Relaxed surfaces of Y2Ge5 (Pmmn)

Miller indices refer to the conventional cell with roughly a = 3.9 Å, b = 4.1 Å, c = 18.3 Å. A slab's termination, or an adsorbate's site, needn't be the most stable one. Unless it was free, the lattice is the bulk crystal's, which may come from another functional.

A (001) slab (10 Ge and 4 Y atoms), relaxed in RPBE with the first 7 atoms held:
14
Lattice="3.9748 0 0 0 4.0888 0 0 0 31.8038" pbc="T T F"
Y 2.981 1.022 6.773
Ge 0.994 3.067 7.263
Ge 2.981 3.067 9.072
Y 0.994 1.022 9.886
Ge 0.994 3.067 12.182
Ge 2.981 1.022 12.304
Y 2.981 3.067 14.628
Ge 0.994 1.022 15.492
Ge 2.981 1.022 17.157
Y 0.994 3.067 18.062
Ge 0.994 1.022 20.33
Ge 2.981 3.067 20.435
Ge 0.994 1.022 22.872
Ge 2.981 3.067 22.978

A (001) slab with O added as an adsorbate (40 Ge, 1 O and 16 Y atoms), relaxed in RPBE with the first 32 atoms held:
57
Lattice="0 8.1776 0 -7.9496 -4.0888 0 0 0 31.8038" pbc="T T F"
Ge -4.968 -1.022 6.305
Ge -4.968 3.067 6.305
Ge -0.994 3.067 6.305
Ge -0.994 7.155 6.305
Ge -6.956 -3.067 6.41
Ge -6.956 1.022 6.41
Ge -2.981 1.022 6.41
Ge -2.981 5.111 6.41
Ge -4.968 -1.022 8.849
Ge -4.968 3.067 8.849
Ge -0.994 3.067 8.849
Ge -0.994 7.155 8.849
Ge -6.956 -3.067 8.951
Ge -6.956 1.022 8.951
Ge -2.981 1.022 8.951
Ge -2.981 5.111 8.951
Y -6.956 -1.022 11.218
Y -2.981 -1.022 11.218
Y -6.956 3.067 11.218
Y -2.981 3.067 11.218
Ge -4.968 1.022 12.151
Ge -0.994 1.022 12.151
Ge -4.968 5.111 12.151
Ge -0.994 5.111 12.151
Ge -6.956 -3.067 13.819
Ge -6.956 1.022 13.819
Ge -2.981 1.022 13.819
Ge -2.981 5.111 13.819
Y -4.968 -1.022 14.676
Y -4.968 3.067 14.676
Y -0.994 3.067 14.676
Y -0.994 7.155 14.676
Ge -4.968 1.032 17.011
Ge -0.995 1.027 17.007
Ge -4.968 5.115 17.011
Ge -0.992 5.116 17.007
Ge -6.974 -1.023 17.14
Ge -2.963 -1.023 17.14
Ge -6.95 3.067 17.103
Ge -2.987 3.067 17.103
Y -6.905 -3.085 19.432
Y -6.905 1.057 19.43
Y -3.032 1.057 19.43
Y -3.032 5.092 19.432
Ge -1.072 3.074 20.226
Ge -0.915 7.163 20.226
Ge -4.968 -1.014 20.281
Ge -4.968 3.073 20.578
Ge -7.057 -1.013 21.859
Ge -2.88 -1.013 21.859
Ge -6.903 3.077 22.272
Ge -3.034 3.077 22.272
Y -0.995 1.031 22.545
Y -0.992 5.12 22.545
Y -4.968 0.716 22.979
Y -4.968 5.433 22.979
O -4.968 -1.015 24.156

A (001) slab (40 Ge and 16 Y atoms), relaxed in RPBE with the first 32 atoms held:
56
Lattice="0 8.1776 0 -7.9496 -4.0888 0 0 0 31.8038" pbc="T T F"
Ge -4.968 -1.022 6.305
Ge -4.968 3.067 6.305
Ge -0.994 3.067 6.305
Ge -0.994 7.155 6.305
Ge -6.956 -3.067 6.41
Ge -6.956 1.022 6.41
Ge -2.981 1.022 6.41
Ge -2.981 5.111 6.41
Ge -4.968 -1.022 8.849
Ge -4.968 3.067 8.849
Ge -0.994 3.067 8.849
Ge -0.994 7.155 8.849
Ge -6.956 -3.067 8.951
Ge -6.956 1.022 8.951
Ge -2.981 1.022 8.951
Ge -2.981 5.111 8.951
Y -6.956 -1.022 11.218
Y -2.981 -1.022 11.218
Y -6.956 3.067 11.218
Y -2.981 3.067 11.218
Ge -4.968 1.022 12.151
Ge -0.994 1.022 12.151
Ge -4.968 5.111 12.151
Ge -0.994 5.111 12.151
Ge -6.956 -3.067 13.819
Ge -6.956 1.022 13.819
Ge -2.981 1.022 13.819
Ge -2.981 5.111 13.819
Y -4.968 -1.022 14.676
Y -4.968 3.067 14.676
Y -0.994 3.067 14.676
Y -0.994 7.155 14.676
Ge -4.968 1.023 17.031
Ge -0.994 1.023 17.031
Ge -4.968 5.113 17.032
Ge -0.993 5.112 17.031
Ge -6.956 -1.021 17.088
Ge -2.981 -1.021 17.088
Ge -6.955 3.068 17.087
Ge -2.982 3.068 17.087
Y -6.956 -3.062 19.415
Y -6.956 1.026 19.415
Y -2.981 1.026 19.415
Y -2.981 5.115 19.415
Ge -4.968 -1.018 20.244
Ge -4.968 3.07 20.246
Ge -0.994 3.071 20.245
Ge -0.994 7.159 20.245
Ge -6.956 -1.018 22.05
Ge -2.981 -1.018 22.05
Ge -6.955 3.072 22.05
Ge -2.982 3.072 22.05
Y -4.968 1.027 22.533
Y -0.994 1.027 22.535
Y -4.968 5.116 22.535
Y -0.993 5.116 22.535
